Relaxed structures: amorphous Sb31Ge25Ag9Te35

A learned potential made each cell by melting and quenching, and DFT then relaxed it at 0 K.

A cell of the glass, with its volume free (9 Ag, 25 Ge, 31 Sb and 35 Te atoms), relaxed in r2SCAN+rVV10:
100
Lattice="14.4921 0 0 0 14.4921 0 0 0 14.4921" pbc="T T T"
Te 10.953 3.249 0.104
Te 9.585 7.337 0.102
Sb 2.083 13.808 0.171
Te 8.864 0.01 0.329
Ge 0.65 6.167 0.302
Sb 4.762 1.562 0.471
Te 3.371 11.14 0.458
Ge 0.315 8.585 0.879
Ge 11.662 5.924 1.244
Sb 13.051 1.81 1.275
Sb 7.442 2.226 1.31
Sb 6.111 5.589 1.358
Sb 14.325 12.511 1.546
Sb 4.5 8 1.569
Ag 1.42 4.086 1.655
Te 12.357 8.868 1.85
Sb 7.035 9.318 1.995
Sb 5.172 12.779 2.037
Sb 4.089 3.745 2.27
Te 9.767 12.427 2.553
Sb 0.992 10.133 2.926
Te 13.597 3.806 3.248
Ge 10.37 6.14 3.419
Sb 6.722 0.663 3.649
Sb 7.831 7.132 3.747
Ge 0.916 1.664 3.942
Sb 13.577 14.087 3.905
Sb 11.198 1.365 4.036
Te 1.493 6.832 3.978
Sb 6.5 11.202 4.085
Te 2.779 13.701 4.106
Te 9.431 3.843 4.177
Ge 3.931 7.8 4.237
Ag 13.307 9.152 4.403
Ge 5.602 2.974 4.483
Ge 9.151 14.198 4.477
Te 10.756 10.965 4.812
Ge 11.512 7.45 5.224
Ge 6.903 4.992 5.316
Ag 1.836 11.382 5.416
Sb 4.246 10.126 5.548
Te 7.999 9.016 6.152
Sb 4.723 6.293 6.309
Ge 9.278 12.608 6.447
Sb 13.887 12.652 6.427
Ge 3.352 0.031 6.527
Te 0.175 2.168 6.548
Te 3.982 2.615 6.524
Te 12.954 5.537 6.491
Ge 0.764 6.875 6.524
Sb 11.699 1.823 6.853
Te 0.148 9.422 6.88
Ge 9.757 7.21 6.978
Te 8.324 1.6 7.137
Te 5.539 13.253 7.196
Sb 8.678 4.568 7.326
Sb 5.598 8.643 7.705
Sb 11.505 13.593 7.768
Sb 1.121 14.394 8.142
Sb 2.513 5.68 8.262
Te 11.058 8.722 8.735
Sb 6.46 0.883 9.094
Ge 12.658 6.444 9.077
Te 6.888 5.56 9.392
Te 7.866 11.246 9.441
Ag 5.044 11.716 9.494
Sb 11.03 4.317 9.661
Te 2.797 8.018 9.749
Ag 0.471 9.771 9.808
Te 0.489 3.982 10.022
Te 2.362 11.878 10.187
Ag 0.318 6.958 10.353
Te 12.438 0.862 10.534
Te 12.658 11.318 10.513
Ag 1.587 1.572 10.706
Ge 7.899 13.68 10.667
Ge 9.139 5.799 10.786
Ge 9.761 8.152 10.959
Te 8.386 2.285 11.343
Ge 7.971 9.759 11.599
Sb 12.721 3.486 11.94
Ge 13.633 13.425 11.948
Ge 1.659 13.842 11.894
Ge 9.939 0.226 12.021
Ag 2.277 4.028 12.184
Ag 4.313 11.118 12.205
Te 5.74 13.553 12.293
Te 4.772 2.83 12.449
Te 5.725 8.765 12.4
Te 13.289 6.489 12.698
Ge 11.32 8.257 12.844
Sb 5.781 5.518 12.904
Ge 12.559 10.468 13.037
Sb 8.597 4.699 13.11
Te 0.63 9.935 13.145
Te 2.742 6.594 13.315
Te 9.085 11.062 13.562
Te 0.813 2.184 14.067
Sb 12.121 12.897 14.174
Ge 7.046 12.595 14.418

A cell of the glass, with its volume free (9 Ag, 25 Ge, 31 Sb and 35 Te atoms), relaxed in r2SCAN+rVV10:
100
Lattice="14.5344 0 0 0 14.5344 0 0 0 14.5344" pbc="T T T"
Sb 11.195 0.698 0.108
Te 1.622 3.64 0.063
Te 11.683 8.301 0.05
Ge 6.574 0.118 0.923
Ge 3.236 0.807 0.871
Te 5.276 2.489 1.04
Sb 1.216 6.306 1.433
Ge 8.767 6.001 1.466
Sb 4.545 9.087 1.505
Ge 9.88 9.638 1.488
Te 0.705 12.532 1.522
Ge 8.802 13.493 1.752
Ge 1.186 1.81 1.917
Te 4.549 13.321 2.022
Ge 13.128 1.404 2.081
Sb 4.052 6.34 2.161
Te 8.785 3.649 2.714
Te 11.336 11.507 2.725
Te 12.54 3.851 2.872
Ge 8.654 7.996 3.02
Te 0.824 8.862 3.011
Ag 6.634 9.475 3.206
Ge 0.373 4.816 3.476
Ag 12.743 9.315 3.541
Ag 6.066 3.034 3.566
Te 7.409 12.111 3.659
Ag 4.125 10.529 3.855
Sb 1.785 11.976 4.034
Sb 2.249 3.049 4.077
Te 11.011 7.215 4.089
Te 12.895 0.155 4.413
Ag 13.59 11.931 4.734
Sb 9.981 0.212 4.874
Ge 9.741 11.96 4.883
Sb 3.293 14.361 4.931
Sb 3.68 6.562 4.981
Te 6.918 0.998 5.34
Sb 7.998 5.575 5.349
Sb 5.489 8.715 5.733
Te 14.121 5.841 5.78
Sb 1.083 8.252 5.755
Te 5.381 4.445 5.853
Te 4.62 12.178 6.248
Sb 0.513 2.653 6.39
Ge 11.121 8.388 6.471
Sb 10.282 4.283 6.648
Te 13.338 9.884 6.69
Te 0.974 14.373 6.791
Sb 9.143 10.11 6.994
Sb 7.573 7.572 7.362
Ge 10.041 0.424 7.576
Ge 2.402 11.399 7.596
Sb 6.864 2.214 7.897
Te 11.832 13.008 7.867
Sb 7.551 13.833 7.931
Sb 3.633 9.021 8.102
Ag 6.141 10.652 8.193
Ge 2.377 3.117 8.304
Te 10.835 6.475 8.311
Sb 4.269 1.252 8.695
Sb 2.854 5.703 8.653
Ge 9.724 2.694 8.91
Te 12.517 2.915 9.278
Sb 0.111 6.356 9.32
Ag 10.251 11.179 9.423
Ge 1.009 14.401 9.5
Sb 1.088 9.034 9.681
Sb 5.669 8.256 9.99
Te 3.006 12.703 10.034
Te 7.629 11.922 10.099
Ge 13.346 13.268 10.057
Te 12.196 9.354 10.391
Sb 1.209 2.32 10.629
Te 7.527 4.371 10.586
Ge 12.231 0.787 10.926
Sb 4.082 6.085 11.24
Sb 3.978 2.373 11.432
Ge 13.895 11.193 11.508
Te 9.729 0.704 11.624
Te 8.472 8.332 11.681
Ge 12.228 4.131 11.826
Ge 2.59 8.345 11.794
Ag 7.06 2.069 12.076
Te 14.357 5.783 12.071
Te 4.687 10.006 12.077
Ge 10.146 12.007 12.385
Ge 8.527 5.827 12.508
Ge 10.672 9.529 12.488
Sb 1.516 13.081 12.469
Te 6.112 14.047 12.883
Ge 3.535 0.261 12.982
Te 13.372 1.861 13.079
Te 12.521 12.18 13.627
Te 0.834 9.099 13.668
Ag 6.494 8.858 13.998
Sb 10.6 5.147 14.134
Te 6.653 6.026 14.382
Sb 2.632 11.155 14.419
Sb 9.052 2.659 14.485
Te 8.387 11.334 14.494

A cell of the glass, with its volume free (9 Ag, 25 Ge, 31 Sb and 35 Te atoms), relaxed in r2SCAN+rVV10:
100
Lattice="14.5071 0 0 0 14.5071 0 0 0 14.5071" pbc="T T T"
Sb 10.761 6.23 0.2
Te 5.345 9.298 0.244
Sb 0.138 1.171 0.293
Te 7.219 5.152 0.285
Te 1.102 8.191 0.3
Te 11.024 1.549 0.419
Te 1.069 3.956 0.493
Ge 8.42 7.606 0.6
Te 13.028 12.716 0.652
Ge 4.645 5.52 0.794
Ge 13.251 8.917 1.177
Sb 6.818 11.892 1.727
Ge 7.991 3.077 1.808
Sb 3.497 3.303 1.818
Ge 10.636 13.589 1.871
Ge 4.352 7.649 2.012
Sb 10.562 3.688 2.186
Te 1.942 0.34 2.342
Ge 13.959 10.985 2.397
Te 12.153 6.989 2.619
Ge 2.069 8.245 2.814
Sb 2.172 10.986 2.788
Te 7.553 14.389 2.871
Ge 8.297 7.573 3.169
Te 10.052 11.136 3.534
Ge 11.99 0.227 3.715
Ge 14.409 0.9 3.845
Te 13.903 3.512 3.864
Ge 5.968 7.781 3.887
Sb 6.468 2.955 4.032
Te 8.456 5.123 4.223
Sb 3.071 4.778 4.251
Ge 0.753 6.283 4.259
Ge 12.552 11.227 4.43
Ag 10.286 8.376 4.499
Te 5.419 10.242 4.684
Sb 11.268 2.566 4.816
Te 4.263 0.128 5.181
Ag 8.217 12.521 5.183
Ag 5.22 5.931 5.555
Sb 8.433 1.633 5.78
Te 12.636 9.036 5.824
Ge 3.126 2.563 5.914
Te 1.778 10.835 5.85
Sb 12.347 13.385 6.028
Sb 0.66 14.069 6.011
Sb 3.204 8.399 6.283
Ag 14.292 4.206 6.479
Sb 9.514 6.649 6.604
Sb 7.478 9.917 6.719
Ge 6.93 7.26 6.916
Ag 3.958 12.372 6.886
Sb 6.69 14.151 6.881
Te 0.884 6.854 7.099
Sb 1.027 1.932 7.527
Te 4.821 3.811 7.469
Sb 10.924 11.039 7.693
Te 8.467 3.516 7.955
Ag 0.54 11.912 8.137
Te 12.318 5.317 8.232
Sb 11.146 2.774 8.585
Te 5.71 10.961 8.673
Te 9.705 8.675 8.78
Ge 4.127 8.829 8.815
Ag 5.628 1.322 8.897
Ag 8.4 0.735 9.106
Ge 3.081 1.074 9.15
Sb 5.733 6.736 9.252
Te 13.177 10.296 9.274
Ge 2.113 5.735 9.445
Te 13.517 0.206 9.53
Te 9.513 12.786 9.629
Te 2.644 12.887 9.667
Sb 0.05 3.942 9.964
Ge 11.506 6.986 10.642
Te 0.841 7.642 10.905
Sb 7.335 8.381 10.999
Sb 2.913 9.554 11.128
Ge 0.48 13.29 11.201
Te 2.451 2.589 11.256
Ge 5.443 0.377 11.524
Sb 10.756 3.075 11.537
Te 9.038 6.048 11.476
Te 7.65 1.921 11.556
Sb 13.116 11.383 11.919
Ge 10.859 13.055 11.955
Sb 12.449 0.844 12.077
Te 12.988 4.889 12.227
Te 6.459 12.36 12.257
Ge 4.975 8.155 12.397
Te 4.196 5.669 12.711
Sb 2.07 0.092 12.94
Ag 1.422 5.919 13.045
Te 9.574 9.98 12.982
Sb 11.949 8.57 13.307
Te 2.635 11.871 14.146
Sb 8.787 12.68 14.079
Sb 4.873 1.104 14.162
Sb 7.775 1.067 14.484
Ge 5.021 12.947 14.498

A cell of the glass, with its volume free (9 Ag, 25 Ge, 31 Sb and 35 Te atoms), relaxed in r2SCAN+rVV10:
100
Lattice="14.4188 0 0 0 14.4188 0 0 0 14.4188" pbc="T T T"
Ge 14.243 4.176 0.022
Te 3.798 6.092 0.201
Te 2.833 1.165 0.348
Ge 7.856 7.437 0.421
Ge 6.31 3.334 0.765
Ge 1.129 9.722 0.802
Te 9.781 5.703 1.076
Ag 0.248 0.447 1.412
Te 12.546 12.902 1.44
Sb 7.692 14.188 1.378
Te 12.81 2.522 1.597
Sb 8.841 3.024 1.562
Te 14.305 6.325 1.627
Ge 13.271 10.327 1.607
Sb 5.523 12.26 1.652
Sb 11.353 8.362 1.914
Ge 9.542 10.408 2.015
Ge 4.309 2.538 2.07
Sb 2.877 13.147 2.121
Te 2.833 8.959 2.776
Te 7.291 9.217 3.082
Te 2.502 4.08 3.261
Ag 4.107 6.399 3.521
Te 6.747 5.359 3.768
Te 10.5 0.883 3.908
Sb 13.42 4.085 3.915
Ge 6.519 11.613 4.044
Ge 8.439 13.334 4.024
Te 5.044 0.992 4.091
Ge 12.569 12.607 4.104
Ag 1.078 7.404 4.164
Te 13.87 10.24 4.168
Sb 0.682 0.368 4.436
Te 10.198 11.346 4.527
Te 10.668 4.931 4.625
Ge 10.485 7.654 4.553
Sb 2.402 11.437 4.939
Ge 2.746 2.03 4.995
Sb 7.793 7.713 5.662
Ge 13.536 2.038 5.812
Sb 5.909 3.913 6.042
Te 4.308 7.964 6.019
Ge 11.976 14.317 5.984
Ag 10.923 2.469 6.269
Te 14.134 6.35 6.332
Sb 5.093 11.197 6.284
Ge 7.789 14.317 6.271
Ge 12.028 8.048 6.552
Te 1.439 13.414 6.803
Ge 2.253 9.493 6.891
Sb 8.241 2.437 6.96
Te 2.643 3.411 7.277
Te 5.477 13.833 7.398
Ag 10.805 4.898 7.451
Te 7.762 10 7.541
Te 13.031 10.341 7.483
Ag 10.321 10.92 7.658
Te 9.837 13.683 7.934
Te 6.895 5.683 8.051
Ge 1.128 7.693 8.122
Sb 0.349 1.873 8.265
Te 10.567 7.298 8.711
Ge 4.877 7.405 8.655
Ag 4.38 2.044 9.004
Sb 12.463 3.367 9.086
Te 3.384 10.517 9.103
Sb 12.86 13.599 9.246
Te 2.642 6.013 9.481
Ge 14.005 8.98 9.515
Sb 7.12 1.949 9.573
Ag 6.885 10.561 10.065
Sb 7.842 13.572 10.148
Ge 12.456 7.387 10.529
Sb 11.139 11.524 10.581
Te 3.003 14.318 10.626
Sb 13.871 5.121 10.841
Ge 0.614 13.103 10.814
Sb 8.704 3.929 10.982
Te 6.479 7.815 10.974
Sb 11.848 1.222 11.102
Sb 1.154 10.44 11.111
Sb 1.376 2.15 11.222
Te 4.222 3.827 11.282
Ge 6.433 5.183 11.662
Te 5.781 11.805 12.199
Sb 9.84 13.455 12.262
Sb 3.294 7.864 12.425
Te 9.067 8.397 12.531
Te 12.75 10.637 12.711
Sb 14.118 0.384 12.758
Ge 11.83 7.921 12.949
Te 12.048 4.709 12.964
Sb 8.999 2.087 13.207
Te 6.223 1.293 13.417
Ag 2.302 3.875 13.508
Sb 0.495 7.71 13.585
Sb 2.382 11.71 14.022
Ge 6.325 5.548 14.089
Sb 4.659 9.91 14.066
Sb 8.195 11.756 14.131

A cell of the glass, with its volume free (9 Ag, 25 Ge, 31 Sb and 35 Te atoms), relaxed in r2SCAN+rVV10:
100
Lattice="14.4688 0 0 0 14.4688 0 0 0 14.4688" pbc="T T T"
Sb 11.316 2.464 0.484
Ge 10.03 10.448 0.516
Sb 9.379 6.758 0.793
Ag 2.639 7.584 0.925
Ge 3.855 0.08 1.03
Te 9.798 13.037 1.107
Te 13.588 8.408 1.217
Ge 3.114 2.426 1.317
Ge 12.005 6.298 1.331
Sb 7.875 1.667 1.719
Te 2.761 10.202 1.672
Sb 9.512 4.096 1.931
Sb 5.079 4.161 1.91
Te 1.653 13.578 2.078
Te 1.406 5.506 2.307
Ge 11.649 9.891 2.313
Te 12.924 12.167 2.305
Te 5.883 13.823 2.434
Sb 6.378 7.488 2.511
Ag 5.164 11.133 2.624
Te 7.686 9.982 2.752
Ge 1.601 1.534 3.128
Te 13.492 2.063 3.464
Ge 3.649 5.496 3.704
Ge 6.285 2.611 3.775
Sb 11.979 5.142 3.805
Ag 2.044 11.575 4.112
Ge 14.393 6.415 4.346
Te 10.044 7.198 4.295
Sb 0.109 9.113 4.3
Sb 9.8 1.248 4.458
Te 7.542 4.908 4.537
Sb 4.251 8.018 4.489
Sb 11.709 9.394 4.954
Ag 5.626 0.437 5.219
Sb 2.971 1.458 5.413
Te 4.44 11.158 5.447
Ge 3.136 4.119 5.666
Te 8.244 13.67 5.677
Sb 11.954 12.501 5.849
Sb 0.332 12.864 5.937
Sb 9.371 3.518 6.171
Sb 13.341 2.482 6.282
Ge 11.46 0.567 6.508
Te 0.997 5.359 6.565
Sb 6.175 7.179 6.639
Te 8.029 9.734 6.682
Ag 11.769 4.733 6.864
Te 1.483 9.017 6.961
Ge 5.191 13.034 7.184
Sb 0.978 0.826 7.415
Te 5.07 4.398 7.359
Te 11.818 7.492 7.431
Ge 9.404 0.247 7.909
Ge 0.987 11.407 8.072
Sb 7.837 2.367 8.302
Ge 6.925 11.5 8.348
Te 11.389 11.381 8.428
Ge 9.668 8.862 8.833
Te 4.735 8.31 8.919
Te 8.348 6.276 9.019
Sb 14.15 7.902 8.957
Te 3.064 12.701 9.019
Ge 3.407 5.829 9.3
Ge 8.728 12.883 9.488
Te 11.858 4.316 9.686
Te 13.002 14.445 9.716
Te 1.336 3.404 9.769
Sb 13.864 10.552 10.137
Ge 9.152 3.964 10.297
Ge 5.837 10.38 10.333
Te 6.659 0.062 10.379
Sb 13.514 2.439 11.085
Te 4.955 4.479 11.078
Ag 3.503 10.937 11.181
Sb 2.883 1.226 11.418
Sb 1.41 6.371 11.373
Te 8.078 9.584 11.533
Ge 0.91 13.679 11.545
Sb 7.022 6.837 11.586
Ag 13.168 5.927 11.697
Te 11.477 8.229 11.724
Ge 9.789 12.306 11.746
Te 1.464 9.296 11.992
Ge 11.618 14.059 12.038
Te 10.141 1.821 12.313
Sb 9.682 5.988 12.518
Ge 7.705 0.673 12.685
Ge 11.378 10.646 12.899
Te 3.987 13.435 13.106
Sb 3.247 5.305 13.291
Sb 1.758 2.826 13.533
Sb 7.806 12.694 13.636
Sb 13.721 0.008 13.652
Ag 2.152 11.474 13.759
Te 6.41 2.57 13.854
Sb 13.746 11.634 14.075
Te 13.126 4.54 14.171
Te 5.444 7.976 14.31
Ag 7.69 9.603 14.411

A cell of the glass, with its volume free (9 Ag, 25 Ge, 31 Sb and 35 Te atoms), relaxed in r2SCAN+rVV10:
100
Lattice="14.4898 0 0 0 14.4898 0 0 0 14.4898" pbc="T T T"
Sb 12.034 12.027 0.167
Ge 0.774 6.386 0.449
Te 1.576 12.324 0.561
Sb 13.535 14.445 0.608
Ge 8.051 12.636 0.687
Te 10.932 1.422 0.779
Te 1.964 2.346 0.934
Sb 4.619 1.34 1.274
Ge 7.391 10.388 1.643
Sb 13.229 7.657 1.701
Te 9.14 8.329 1.827
Ge 1.871 4.723 1.969
Sb 6.564 6.778 2.023
Te 11.553 5.449 2.073
Te 7.408 0.007 2.456
Sb 7.998 4.192 2.578
Te 2.43 8.567 2.583
Ag 9.537 1.698 3.119
Sb 2.523 11.432 3.054
Ge 5.61 3.003 3.168
Te 4.159 5.202 3.223
Ge 13.418 13.979 3.232
Sb 10.503 11.316 3.49
Sb 6.092 10.558 4
Te 3.314 14.403 4.138
Te 0.082 1.59 4.227
Ge 5.701 13.263 4.166
Ge 12.758 3.707 4.326
Sb 14.352 7.849 4.33
Te 0.695 4.978 4.377
Sb 11.061 13.978 4.435
Ge 12.703 10.165 4.558
Sb 0.14 12.09 4.649
Te 6.696 7.611 4.721
Ag 3.845 7.876 4.951
Sb 8.549 5.302 5.198
Te 10.009 2.665 5.623
Sb 8.464 11.324 5.565
Sb 5.16 2.084 5.679
Te 11.712 7.051 5.733
Sb 7.212 14.46 6.032
Te 3.39 10.262 6.463
Te 6.51 4.324 6.874
Ge 11.893 9.431 6.862
Sb 12.295 13.2 6.946
Sb 3.265 5.98 6.98
Sb 2.207 13.191 6.951
Sb 14.265 0.856 7.237
Sb 12.823 3.42 7.226
Sb 2.338 3.215 7.345
Te 0.638 6.853 7.64
Sb 9.361 9.673 7.737
Ge 8.82 1.793 7.979
Sb 9.671 6.585 8.163
Ge 5.496 10.807 8.213
Te 6.191 8.048 8.424
Te 6.071 13.73 8.512
Te 0.462 11.416 8.607
Te 10.301 14.158 8.811
Ge 2.196 9.243 8.999
Ag 8.43 12.092 8.962
Sb 10.528 3.618 9.063
Sb 0.326 4.389 9.114
Ag 6.47 2.203 9.304
Ge 3.909 2.464 9.404
Ge 12.745 9.188 9.368
Sb 2.775 0.013 9.591
Sb 4.13 6.525 9.665
Te 12.048 6.664 9.733
Te 0.129 0.876 10.196
Ge 6.162 4.725 10.283
Sb 7.872 6.835 10.57
Te 4.198 10.652 10.655
Ge 11.179 10.277 11.144
Ag 8.486 3.015 11.233
Ge 0.676 11.668 11.286
Te 0.319 8.984 11.353
Ge 1.461 5.654 11.498
Ag 9.552 0.285 11.624
Te 11.303 2.501 11.557
Te 8.738 11.283 11.698
Te 2.889 3.248 11.817
Te 12.617 12.499 11.84
Ge 3.071 12.81 11.808
Te 6.761 0.827 11.866
Ge 7.241 9.086 12.276
Ag 11.84 6.118 12.424
Ge 5.214 4.286 12.541
Te 9.037 5.46 13.1
Te 14.065 4.679 13.278
Ge 2.299 7.459 13.254
Te 11.583 8.812 13.299
Te 4.748 6.543 13.748
Ge 9.09 8.069 13.69
Ge 9.976 13.655 13.89
Sb 6.676 2.649 14.063
Te 5.604 12.675 14.085
Ag 11.334 3.973 14.199
Ag 2.466 9.813 14.257
Sb 5.463 9.892 14.266
